Relaxed structures from a DFT study of an O vacancy near the interface of Al2O3 on Al0.25Ga0.75N(0001)

They can include metastable forms and reference structures, such as a clean host or a free molecule. Learned potentials proposed many of the starting structures, and made any amorphous part.

A periodic cell (Al71Ga56H4N75O78, charge +2), relaxed in r2SCAN:
284
Lattice="11.4785 0 0 -0.4415 11.47 0 -0.3357 -0.4538 23.5157" pbc="T T T"
N 3.497 0.883 0.016
N 5.582 3.175 0.037
N 2.535 3.995 0.132
N 10.951 4.785 0.137
N 7.841 5.481 0.081
N 0.812 10.085 0.06
N 0.357 1.677 0.202
N 8.722 2.392 0.164
N 4.712 6.289 0.217
N 6.926 8.581 0.193
N 6.541 0.159 0.322
N 1.74 7.078 0.284
N 10.04 7.838 0.317
N 3.965 9.329 0.27
N 9.12 10.907 0.35
Al 5.177 1.452 0.735
Ga 2.181 2.172 0.731
Ga 7.349 3.707 0.71
Ga 10.476 2.995 0.766
Ga 4.324 4.46 0.78
Ga 1.225 5.253 0.818
Ga 9.573 5.999 0.821
Ga 6.538 6.76 0.799
Ga 2.572 10.62 0.768
Ga 10.964 11.333 0.813
Al 8.286 0.71 0.892
Al 3.486 7.575 0.856
Ga 0.353 8.347 0.851
Ga 8.671 9.078 0.912
Al 5.678 9.832 0.877
N 5.163 1.391 2.676
N 2.144 2.166 2.703
N 10.506 2.965 2.716
N 7.387 3.723 2.699
N 4.307 4.488 2.732
N 6.512 6.796 2.747
N 3.389 7.559 2.74
N 2.545 10.667 2.727
N 8.232 0.679 2.768
N 1.231 5.302 2.765
N 9.601 6.013 2.77
N 0.384 8.306 2.793
N 8.717 9.086 2.826
N 5.656 9.891 2.759
N 10.943 11.369 2.755
Al 6.494 0.183 3.346
Al 3.434 0.931 3.338
Ga 5.625 3.19 3.325
Ga 2.537 3.972 3.343
Ga 0.358 1.693 3.358
Ga 8.725 2.47 3.357
Ga 10.94 4.744 3.379
Ga 7.821 5.501 3.363
Ga 4.739 6.282 3.357
Al 1.671 7.045 3.374
Ga 10.062 7.806 3.386
Ga 6.943 8.578 3.412
Ga 3.861 9.363 3.35
Ga 0.8 10.113 3.398
Ga 9.157 10.889 3.392
N 6.505 0.18 5.249
N 3.389 0.898 5.259
N 0.298 1.72 5.32
N 8.765 2.475 5.317
N 5.623 3.215 5.282
N 2.525 3.976 5.297
N 10.91 4.707 5.342
N 7.793 5.548 5.318
N 4.773 6.315 5.316
N 1.646 7.037 5.272
N 10.02 7.843 5.339
N 3.822 9.388 5.304
N 0.808 10.129 5.349
N 9.157 10.842 5.348
N 6.972 8.566 5.363
Ga 8.269 0.678 5.921
Ga 5.159 1.431 5.897
Ga 2.083 2.195 5.94
Al 10.486 2.958 5.934
Ga 7.394 3.733 5.901
Ga 4.297 4.506 5.886
Ga 1.207 5.257 5.936
Ga 9.59 6.03 5.908
Al 6.507 6.812 5.902
Ga 3.406 7.583 5.909
Ga 0.334 8.328 5.931
Al 8.717 9.092 5.922
Ga 5.613 9.869 5.911
Al 2.534 10.634 5.919
Ga 11.369 -0.082 5.961
N 10.472 2.908 7.848
N 4.238 4.497 7.836
N 6.499 6.822 7.794
N 8.729 9.114 7.825
N 2.545 10.612 7.824
N -0.089 -0.048 7.938
N 8.264 0.706 7.892
N 5.141 1.45 7.855
N 2.037 2.236 7.932
N 7.409 3.703 7.858
N 1.229 5.23 7.919
N 9.598 6.025 7.859
N 3.395 7.626 7.869
N 0.331 8.32 7.888
N 5.558 9.877 7.868
Al 8.72 2.458 8.436
Ga 5.601 3.243 8.424
Ga 7.808 5.529 8.416
Ga 4.718 6.304 8.39
Ga 6.944 8.631 8.427
Ga 6.479 0.193 8.487
Ga 3.377 0.925 8.489
Al 0.305 1.702 8.519
Al 2.539 3.983 8.479
Ga 10.891 4.72 8.465
Ga 1.649 7.045 8.504
Ga 10.034 7.817 8.474
Al 3.827 9.376 8.462
Ga 0.789 10.1 8.518
Ga 9.161 10.887 8.511
N 8.734 2.486 10.325
N 4.71 6.286 10.315
N 5.568 3.284 10.373
N 2.599 4.003 10.419
N 10.843 4.693 10.44
N 7.771 5.557 10.365
N 10.038 7.8 10.432
N 6.923 8.714 10.376
N 3.817 9.407 10.367
N 6.436 0.204 10.462
N 3.351 0.893 10.471
N 0.274 1.712 10.488
N 1.646 7.013 10.508
N 0.822 10.06 10.498
N 9.168 10.889 10.501
Ga 7.372 3.747 10.877
Ga 1.167 5.195 10.943
Ga 6.448 6.875 10.866
Ga 8.234 0.717 11.039
Ga 5.108 1.516 10.998
Ga 2.074 2.228 11.012
Al 10.404 2.946 11.014
Al 4.342 4.576 10.971
Ga 9.528 6.025 11.02
Ga 3.448 7.594 10.978
Ga 8.72 9.096 11.043
Al 5.556 9.909 10.975
Ga -0.078 -0.141 11.118
Ga 0.316 8.268 11.108
Al 2.53 10.606 11.099
H 8.214 0.907 12.583
O 6.426 7.333 12.646
O 7.329 3.478 12.742
O 4.667 4.758 12.741
O 5.257 9.904 12.713
O 4.775 2 12.842
O 0.876 4.957 12.807
O 9.046 6.147 12.836
O 3.757 7.46 12.804
O 10.329 2.941 12.869
O 9.047 8.828 12.938
O 2.554 10.815 12.903
O 1.91 2.398 12.982
O -0.259 10.847 12.957
O 0.199 7.944 13.072
Al 7.927 7.522 13.482
Al 0.501 3.358 13.597
Al 5.682 3.403 13.576
Al 8.665 2.728 13.717
Al 5.207 8.302 13.662
Al 3.921 6.015 13.823
Al 0.727 6.402 13.83
Al 10.658 9.36 13.789
Al 4.117 10.718 13.839
Al 3.38 2.156 13.959
Al 1.623 -0.238 14.179
Al 9.206 5.512 14.46
O 8.727 1.198 14.656
O 2.31 6.13 14.683
O 6.868 8.701 14.692
O 5.542 0.324 14.84
O 4.179 3.539 14.831
O 10.864 5.865 14.859
O 5.119 6.721 14.895
O 4.144 9.272 14.859
O 3.117 0.714 14.991
O 0.459 0.92 14.979
O 6.709 2.772 14.995
O 7.804 6.403 14.974
O 8.904 3.912 15.069
O 0.736 9.744 15.121
O 9.541 10.11 15.092
Al 10.233 0.394 15.247
O 0.582 3.489 15.345
Al 7.066 0.944 15.414
Al 8.008 9.553 15.776
Al 6.523 7.319 15.898
Al 7.478 3.723 16.306
Al 4.539 0.753 16.364
Al -0.305 4.812 16.401
O 7.305 10.98 16.429
Al 0.536 1.984 16.54
Al 2.257 6.308 16.472
Al 4.364 3.888 16.569
Al 3.989 9.015 16.57
O 2.458 8.069 16.718
O 10.373 1.179 16.786
O 8.073 8.13 16.833
Al 0.957 9.132 16.77
O 6.242 1.361 17.021
O 3.871 2.28 17.113
O 6.021 4.432 17.147
O 9.538 5.654 17.077
O 0.685 6.046 17.074
O 5.351 7.966 17.169
O 3.286 5.115 17.266
Al 9.585 7.387 17.348
O 10.791 8.698 17.314
O 3.984 10.669 17.288
O -0.269 3.387 17.571
O 8.488 3.467 17.726
O 1.532 1.338 17.934
Al 7.202 0.276 17.955
Al 9.698 2.232 17.994
O 1.581 9.818 18.331
O 8.547 1.026 18.689
Al 9.03 4.955 18.668
Al 3.276 2.244 18.79
Al 5.105 7.592 18.903
Al 1.549 -0.071 19.078
Al 5.874 4.553 19.08
O 9.75 7.285 19.112
Al 10.317 9.194 19.085
O 5.921 10.71 19.096
O 2.102 3.595 19.179
O 4.672 5.927 19.247
O 3.774 8.74 19.196
O 8.701 9.999 19.235
Al 4.105 10.583 19.22
O -0.6 10.907 19.186
Al 2.944 5.214 19.263
O 3.408 0.537 19.436
Al 0.29 3.361 19.366
O 1.733 6.568 19.4
O 10.619 2.006 19.525
O 4.781 3.204 19.483
O 10.632 4.84 19.533
Al 1.997 8.378 19.534
Al 9.878 0.329 19.638
O 7.517 5.05 19.587
Al -0.128 6.578 19.761
O 6.532 8.004 19.772
Al 7.121 9.609 19.755
O 0.215 8.454 20
O 1.612 -0.341 21.008
O 6.723 2.012 21.199
O 0.566 3.537 21.226
O 3.07 5.021 21.167
O 4.007 10.538 21.175
O 9.293 0.503 21.331
O 3.422 2.205 21.417
O 5.782 4.677 21.41
O 2.118 8.598 21.355
Al 5.23 2.846 21.456
O 8.946 3.756 21.474
O 10.86 6.275 21.499
O 7.232 9.655 21.517
Al 3.194 0.377 21.562
Al 7.582 5.017 21.582
O 8.019 6.807 21.602
O 4.842 7.553 21.58
O 10.026 9.187 21.593
Al 0.527 9.514 21.637
Al 8.332 2.023 21.791
Al 2.254 3.55 21.777
Al 10.607 4.456 21.757
Al 6.638 7.966 21.768
Al 4.467 5.816 21.879
Al 3.717 8.935 21.931
Al 9.634 7.444 22
Al 8.749 10.366 22.059
H 0.013 1.201 22.696
H 6.234 -0.316 22.812
H 1.367 6.643 22.779

A periodic cell (Al71Ga56H4N75O78), relaxed in r2SCAN:
284
Lattice="11.4785 0 0 -0.4415 11.47 0 -0.3357 -0.4538 23.5157" pbc="T T T"
N 3.49 0.881 0.018
N 5.573 3.175 0.041
N 2.526 3.997 0.125
N 10.946 4.794 0.111
N 7.839 5.492 0.07
N 0.799 10.088 0.062
N 0.354 1.68 0.196
N 8.72 2.396 0.154
N 4.708 6.288 0.204
N 6.918 8.59 0.187
N 6.534 0.162 0.317
N 1.733 7.079 0.277
N 10.037 7.841 0.328
N 3.947 9.327 0.256
N 9.11 10.918 0.332
Al 5.171 1.455 0.729
Ga 2.179 2.175 0.723
Ga 10.473 3.005 0.747
Ga 7.346 3.716 0.689
Ga 4.318 4.462 0.768
Ga 1.216 5.253 0.803
Ga 9.569 5.997 0.809
Ga 6.535 6.761 0.782
Al 3.484 7.571 0.845
Ga 2.563 10.62 0.76
Ga 10.954 11.337 0.804
Al 8.28 0.717 0.881
Ga 0.352 8.35 0.85
Ga 8.664 9.088 0.901
Al 5.663 9.835 0.86
N 5.167 1.392 2.673
N 2.149 2.167 2.699
N 10.512 2.969 2.702
N 7.393 3.725 2.688
N 4.312 4.489 2.727
N 6.518 6.798 2.737
N 3.394 7.559 2.732
N 5.657 9.892 2.747
N 2.548 10.668 2.722
N 10.945 11.371 2.748
N 8.236 0.682 2.76
N 1.235 5.304 2.756
N 9.608 6.012 2.763
N 0.39 8.306 2.792
N 8.721 9.09 2.817
Al 6.499 0.183 3.34
Al 3.439 0.931 3.335
Ga 5.634 3.193 3.319
Ga 2.544 3.975 3.34
Ga 3.866 9.363 3.346
Ga 0.362 1.698 3.351
Ga 8.731 2.475 3.351
Ga 10.947 4.745 3.377
Ga 7.828 5.501 3.356
Ga 4.748 6.283 3.351
Al 1.679 7.044 3.372
Ga 10.066 7.806 3.379
Ga 6.948 8.579 3.404
Ga 0.805 10.115 3.394
Ga 9.16 10.891 3.39
N 6.519 0.18 5.24
N 3.404 0.898 5.253
N 0.312 1.723 5.311
N 8.783 2.477 5.31
N 5.644 3.215 5.278
N 2.543 3.977 5.294
N 10.927 4.706 5.337
N 7.81 5.545 5.31
N 4.794 6.315 5.309
N 1.664 7.036 5.271
N 10.034 7.839 5.331
N 3.839 9.388 5.298
N 0.825 10.128 5.341
N 9.171 10.84 5.343
N 6.988 8.563 5.355
Ga 8.284 0.682 5.922
Ga 5.175 1.431 5.901
Ga 2.098 2.193 5.941
Al 10.503 2.958 5.943
Ga 7.415 3.733 5.914
Ga 4.319 4.507 5.888
Ga 1.223 5.255 5.945
Ga 9.606 6.026 5.915
Al 6.529 6.807 5.906
Ga 3.428 7.582 5.913
Ga 0.347 8.327 5.932
Al 8.735 9.087 5.926
Ga 5.632 9.869 5.913
Al 2.551 10.634 5.922
Ga 11.389 -0.08 5.957
N 4.272 4.498 7.831
N 6.536 6.81 7.794
N 8.757 9.101 7.822
N 2.572 10.612 7.823
N -0.054 -0.046 7.917
N 8.287 0.709 7.883
N 5.163 1.45 7.852
N 2.062 2.233 7.922
N 10.499 2.906 7.854
N 7.442 3.701 7.868
N 1.255 5.228 7.921
N 9.621 6.014 7.858
N 3.435 7.627 7.867
N 0.352 8.319 7.882
N 5.587 9.878 7.862
Ga 5.632 3.24 8.439
Ga 4.761 6.303 8.41
Ga 6.967 8.62 8.435
Ga 6.504 0.196 8.5
Ga 3.399 0.927 8.508
Al 0.334 1.696 8.535
Al 8.751 2.451 8.461
Al 2.575 3.976 8.479
Ga 10.912 4.721 8.498
Ga 7.843 5.525 8.461
Ga 1.682 7.054 8.502
Ga 10.061 7.796 8.498
Al 3.858 9.381 8.47
Ga 0.814 10.099 8.529
Ga 9.197 10.888 8.495
N 8.779 2.47 10.348
N 4.771 6.285 10.33
N 5.608 3.279 10.377
N 2.655 3.991 10.394
N 7.817 5.539 10.409
N 10.068 7.763 10.445
N 6.948 8.701 10.371
N 3.858 9.419 10.368
N 9.22 10.89 10.444
N 6.462 0.209 10.464
N 3.373 0.899 10.48
N 0.309 1.696 10.486
N 10.884 4.696 10.466
N 1.696 7.032 10.479
N 0.858 10.054 10.496
Ga 7.411 3.722 10.919
Ga 1.234 5.206 10.9
Ga 6.509 6.867 10.948
Ga 5.129 1.523 11.032
Al 10.459 2.937 11.044
Al 4.387 4.571 10.988
Ga 3.497 7.601 10.974
Ga 8.757 9.111 10.996
Al 5.602 9.908 10.983
Ga 8.282 0.688 11.064
Ga 2.09 2.239 11.06
Ga 0.346 8.263 11.129
Al 2.561 10.609 11.113
Ga -0.049 -0.162 11.156
Ga 9.551 6.007 11.16
H 8.305 0.687 12.598
O 4.733 4.773 12.749
O 1.123 5.011 12.735
O 6.605 7.333 12.716
O 5.354 9.887 12.723
O 7.346 3.386 12.757
O 3.864 7.473 12.778
O 9.098 8.966 12.831
O 4.745 2.045 12.853
O 10.408 2.98 12.872
O 2.615 10.812 12.91
O 1.879 2.439 12.987
O 9.039 6.114 12.999
O -0.209 10.791 12.97
O 0.24 7.918 13.05
Al 8.165 7.638 13.536
Al 5.701 3.409 13.63
Al 0.514 3.557 13.666
Al 5.323 8.271 13.692
Al 8.766 2.863 13.759
Al 3.964 6.029 13.813
Al 0.798 6.397 13.802
Al 4.192 10.712 13.817
Al 10.641 9.296 13.882
Al 3.333 2.196 13.985
Al 1.616 -0.248 14.196
O 8.694 1.281 14.619
O -0.402 5.409 14.638
O 2.377 6.179 14.667
O 5.539 0.387 14.81
O 4.143 3.571 14.848
Al 9.277 5.725 14.832
O 6.954 8.561 14.752
O 5.095 6.773 14.91
O 4.237 9.293 14.858
O 3.084 0.741 15.009
O 0.43 0.837 15.049
O 6.68 2.893 15.086
O 9.02 3.953 15.075
O 0.782 9.713 15.119
O 9.509 10.181 15.097
Al 10.166 0.449 15.263
Al 7.045 1.07 15.425
O 0.839 3.377 15.402
O 7.462 5.793 15.588
Al 8.031 9.523 15.819
Al 6.51 7.225 16.005
Al 7.477 4.096 16.218
Al -0.143 4.742 16.34
Al 4.509 0.755 16.353
Al 2.324 6.348 16.44
O 7.296 10.996 16.392
Al 4.024 9.019 16.549
Al 0.549 1.939 16.557
Al 4.338 3.87 16.597
O 2.498 8.101 16.732
O 10.311 1.264 16.793
Al 0.991 9.144 16.767
O 9.722 5.664 16.862
O 0.721 6.119 16.939
O 6.156 1.314 17.03
Al 9.672 7.444 16.96
O 8.019 8.154 16.955
O 3.819 2.269 17.138
O 5.313 7.942 17.219
O 5.915 4.377 17.264
O 3.261 5.124 17.299
O 10.813 8.787 17.303
O 3.944 10.655 17.287
O -0.219 3.401 17.558
O 8.474 3.67 17.694
Al 7.173 0.264 17.92
O 1.506 1.324 17.994
Al 9.607 2.364 17.963
O 1.572 9.814 18.367
Al 9.062 5.216 18.582
O 8.483 1.086 18.658
Al 3.27 2.233 18.819
O 9.732 7.126 18.88
Al 5.066 7.574 18.941
Al 10.277 9.206 18.986
Al 1.518 -0.081 19.106
Al 5.879 4.531 19.076
O 5.897 10.691 19.078
O 2.1 3.589 19.211
Al 2.917 5.22 19.25
O 8.677 10.009 19.214
Al 4.079 10.566 19.207
O -0.635 10.919 19.191
Al 0.273 3.353 19.34
O 4.643 5.912 19.315
O 3.742 8.726 19.259
O 1.689 6.564 19.376
O 3.397 0.524 19.47
O 10.551 2.052 19.494
O 4.778 3.177 19.549
O 10.634 4.834 19.516
Al 1.946 8.369 19.527
Al 9.841 0.38 19.575
O 7.519 5.116 19.588
Al -0.176 6.57 19.698
Al 7.101 9.595 19.726
O 6.495 7.999 19.805
O 0.123 8.431 19.959
O 1.579 -0.345 21.024
O 6.704 1.982 21.226
O 0.54 3.514 21.223
O 3.033 5.031 21.18
O 3.983 10.527 21.19
O 9.283 0.518 21.299
O 2.049 8.588 21.349
O 3.392 2.195 21.438
Al 5.215 2.84 21.428
O 5.784 4.668 21.424
O 8.923 3.759 21.475
Al 7.581 5.039 21.524
O 10.819 6.287 21.463
O 7.222 9.669 21.497
Al 3.178 0.37 21.552
O 8.014 6.835 21.608
O 4.817 7.553 21.598
O 10.012 9.191 21.62
Al 0.47 9.514 21.628
Al 10.585 4.46 21.705
Al 8.324 2.029 21.772
Al 2.23 3.547 21.759
Al 6.618 7.983 21.756
Al 4.459 5.807 21.851
Al 3.67 8.92 21.906
Al 9.624 7.454 22.016
Al 8.736 10.385 22.03
H 0.014 1.205 22.69
H 6.226 -0.308 22.806
H 1.361 6.647 22.772

A periodic cell (Al71Ga56H4N75O78, charge +1, net moment 1 μB), relaxed in r2SCAN:
284
Lattice="11.4785 0 0 -0.4415 11.47 0 -0.3357 -0.4538 23.5157" pbc="T T T"
N 3.499 0.875 0.024
N 5.577 3.17 0.044
N 2.532 3.994 0.134
N 10.952 4.791 0.128
N 7.84 5.482 0.081
N 0.812 10.083 0.064
N 0.361 1.678 0.197
N 8.725 2.394 0.166
N 4.714 6.287 0.211
N 6.93 8.584 0.19
N 6.544 0.159 0.32
N 1.743 7.078 0.282
N 10.041 7.839 0.317
N 3.967 9.328 0.27
N 9.12 10.911 0.338
Al 5.179 1.449 0.734
Ga 2.187 2.17 0.726
Ga 7.349 3.708 0.701
Ga 10.481 3 0.754
Ga 4.323 4.462 0.772
Ga 1.225 5.254 0.81
Ga 9.574 5.999 0.812
Ga 6.539 6.761 0.788
Al 3.492 7.574 0.849
Ga 0.356 8.345 0.845
Ga 2.575 10.615 0.766
Ga 10.964 11.333 0.802
Al 8.29 0.711 0.885
Ga 8.673 9.082 0.903
Al 5.681 9.832 0.869
N 5.174 1.392 2.676
N 2.157 2.167 2.701
N 10.519 2.968 2.707
N 7.397 3.725 2.694
N 4.317 4.49 2.729
N 6.523 6.799 2.741
N 3.401 7.561 2.735
N 2.556 10.668 2.726
N 10.954 11.372 2.746
N 8.243 0.682 2.761
N 1.242 5.305 2.761
N 9.613 6.014 2.766
N 0.396 8.307 2.789
N 8.729 9.09 2.819
N 5.667 9.894 2.753
Al 6.506 0.185 3.341
Al 3.446 0.932 3.335
Ga 0.37 1.697 3.349
Ga 8.738 2.474 3.347
Ga 5.637 3.193 3.319
Ga 2.55 3.975 3.338
Ga 3.874 9.364 3.345
Ga 10.953 4.747 3.373
Ga 7.833 5.503 3.354
Ga 4.751 6.284 3.35
Al 1.686 7.047 3.368
Ga 10.074 7.808 3.377
Ga 6.956 8.581 3.402
Ga 0.811 10.116 3.39
Ga 9.169 10.893 3.383
N 6.525 0.185 5.242
N 3.41 0.903 5.255
N 0.32 1.726 5.312
N 8.787 2.48 5.307
N 5.644 3.22 5.277
N 2.548 3.981 5.293
N 10.933 4.71 5.335
N 7.813 5.551 5.31
N 4.795 6.319 5.31
N 1.671 7.041 5.266
N 10.042 7.847 5.33
N 3.843 9.392 5.299
N 0.831 10.134 5.34
N 9.179 10.849 5.338
N 6.993 8.57 5.353
Ga 8.29 0.685 5.913
Ga 5.18 1.436 5.894
Ga 2.104 2.2 5.937
Al 10.507 2.961 5.928
Ga 7.416 3.735 5.896
Ga 4.321 4.512 5.884
Ga 1.231 5.262 5.932
Ga 9.612 6.033 5.9
Al 6.529 6.816 5.895
Ga 3.43 7.587 5.908
Ga 0.359 8.333 5.92
Al 8.739 9.098 5.909
Ga 5.635 9.874 5.906
Al 2.557 10.638 5.915
Ga -0.085 -0.076 5.952
N 5.169 1.457 7.849
N 10.5 2.911 7.84
N 4.271 4.505 7.832
N 9.628 6.028 7.848
N 6.529 6.828 7.784
N 8.759 9.122 7.806
N 2.578 10.619 7.82
N -0.052 -0.038 7.922
N 8.292 0.716 7.879
N 2.068 2.245 7.928
N 7.44 3.705 7.85
N 1.264 5.238 7.912
N 3.43 7.633 7.867
N 0.37 8.328 7.874
N 5.587 9.885 7.859
Al 8.75 2.461 8.44
Ga 5.632 3.249 8.425
Ga 7.836 5.532 8.408
Ga 4.754 6.311 8.397
Ga 10.07 7.826 8.45
Ga 6.974 8.638 8.416
Ga 6.509 0.201 8.485
Ga 3.408 0.933 8.492
Al 0.336 1.71 8.518
Al 2.575 3.99 8.479
Ga 10.926 4.723 8.456
Ga 1.684 7.055 8.505
Al 3.86 9.384 8.463
Ga 0.822 10.108 8.514
Ga 9.196 10.9 8.49
N 8.77 2.487 10.33
N 7.807 5.556 10.35
N 4.76 6.294 10.321
N 5.606 3.292 10.37
N 2.643 4.011 10.416
N 10.891 4.696 10.423
N 10.086 7.813 10.395
N 6.965 8.726 10.359
N 3.856 9.418 10.365
N 6.47 0.215 10.453
N 3.386 0.905 10.47
N 0.31 1.725 10.482
N 1.691 7.026 10.505
N 0.864 10.072 10.491
N 9.219 10.907 10.46
Ga 7.408 3.748 10.887
Ga 1.211 5.206 10.936
Ga 6.503 6.886 10.877
Ga 5.146 1.528 11.008
Ga 2.108 2.239 11.02
Al 10.44 2.956 11.021
Al 4.386 4.583 10.983
Ga 9.575 6.036 10.974
Ga 3.498 7.606 10.989
Ga 8.774 9.121 10.994
Al 5.6 9.918 10.975
Ga -0.039 -0.127 11.113
Ga 8.275 0.71 11.051
Ga 0.354 8.281 11.105
Al 2.569 10.618 11.107
H 8.277 0.777 12.591
O 6.529 7.369 12.646
O 7.352 3.455 12.744
O 5.314 9.918 12.709
O 4.8 2.026 12.842
O 4.716 4.763 12.752
O 0.953 4.981 12.798
O 9.13 6.201 12.761
O 3.84 7.474 12.804
O 10.37 2.983 12.87
O 9.13 8.925 12.871
O 2.602 10.836 12.906
O -0.201 10.882 12.948
O 1.932 2.405 12.984
O 0.258 7.977 13.057
Al 8.037 7.647 13.451
Al 0.539 3.394 13.607
Al 5.714 3.416 13.618
Al 5.307 8.318 13.699
Al 8.706 2.828 13.769
Al 4.007 6.038 13.831
Al 0.83 6.441 13.81
Al 10.704 9.408 13.797
Al 4.174 10.724 13.831
Al 3.404 2.157 13.965
Al 1.643 -0.207 14.195
Al 9.348 5.618 14.387
O 8.729 1.277 14.648
O 2.396 6.154 14.682
O 6.878 8.75 14.709
O 5.551 0.379 14.831
O 10.995 5.89 14.841
O 4.176 9.282 14.846
O 4.186 3.525 14.854
O 5.246 6.718 14.861
O 3.107 0.727 15.002
O 0.449 0.918 15.009
O 8.956 4.058 15.028
O 8.186 6.74 14.966
O 6.749 2.881 15.058
O 0.743 9.755 15.118
O 9.536 10.141 15.081
Al 10.204 0.428 15.262
Al 7.057 1.057 15.45
O 0.612 3.495 15.355
Al 7.99 9.6 15.794
Al 6.654 7.23 15.955
Al 7.439 4.05 16.304
Al 4.518 0.746 16.377
Al -0.276 4.843 16.405
O 7.34 11.068 16.423
Al 2.289 6.317 16.473
Al 4.018 9.005 16.549
Al 0.525 1.996 16.561
Al 4.323 3.844 16.609
O 2.471 8.084 16.706
O 10.35 1.211 16.802
Al 0.966 9.134 16.771
O 8.048 8.25 16.941
O 6.159 1.335 17.044
O 3.796 2.249 17.139
O 9.621 5.702 17.095
O 0.732 6.055 17.09
O 5.343 7.95 17.162
O 5.903 4.27 17.303
O 3.275 5.112 17.292
Al 9.553 7.431 17.334
O 10.797 8.714 17.316
O 3.959 10.648 17.284
O -0.265 3.412 17.573
O 8.48 3.542 17.68
Al 7.174 0.297 17.957
O 1.494 1.344 17.978
Al 9.647 2.282 17.981
O 1.574 9.815 18.344
O 8.505 1.071 18.699
Al 9.011 5 18.653
Al 3.255 2.231 18.828
Al 5.103 7.566 18.882
Al 1.534 -0.076 19.092
Al 5.847 4.51 19.119
O 9.734 7.313 19.116
Al 10.308 9.211 19.083
O 5.909 10.697 19.084
O 2.09 3.596 19.204
O 3.77 8.721 19.218
Al 4.093 10.562 19.208
O -0.614 10.923 19.197
Al 2.921 5.22 19.269
O 4.65 5.914 19.3
O 8.694 10.03 19.251
Al 0.272 3.365 19.36
O 1.714 6.572 19.423
O 3.393 0.516 19.451
O 10.576 2.036 19.515
Al 1.99 8.376 19.544
Al 9.855 0.357 19.618
O 4.752 3.16 19.567
O 10.609 4.85 19.554
O 7.507 5.035 19.615
Al 7.112 9.597 19.733
Al -0.147 6.59 19.755
O 6.515 7.994 19.779
O 0.205 8.468 20.006
O 1.597 -0.349 21.023
O 6.712 1.993 21.228
O 0.547 3.525 21.23
O 3.046 5.019 21.186
O 4.004 10.531 21.181
O 9.293 0.514 21.328
O 3.385 2.182 21.444
O 5.776 4.662 21.424
O 2.108 8.594 21.368
Al 5.211 2.827 21.453
O 8.937 3.752 21.49
O 10.858 6.288 21.503
O 7.225 9.656 21.503
Al 3.185 0.361 21.563
Al 7.576 5.014 21.569
O 8.015 6.808 21.608
O 4.84 7.55 21.6
O 10.021 9.189 21.604
Al 0.516 9.508 21.638
Al 10.596 4.463 21.735
Al 8.329 2.024 21.79
Al 2.235 3.543 21.774
Al 6.632 7.968 21.755
Al 4.461 5.81 21.862
Al 3.714 8.928 21.926
Al 9.627 7.449 21.998
Al 8.741 10.371 22.039
H 0.02 1.203 22.691
H 6.236 -0.313 22.809
H 1.372 6.643 22.777
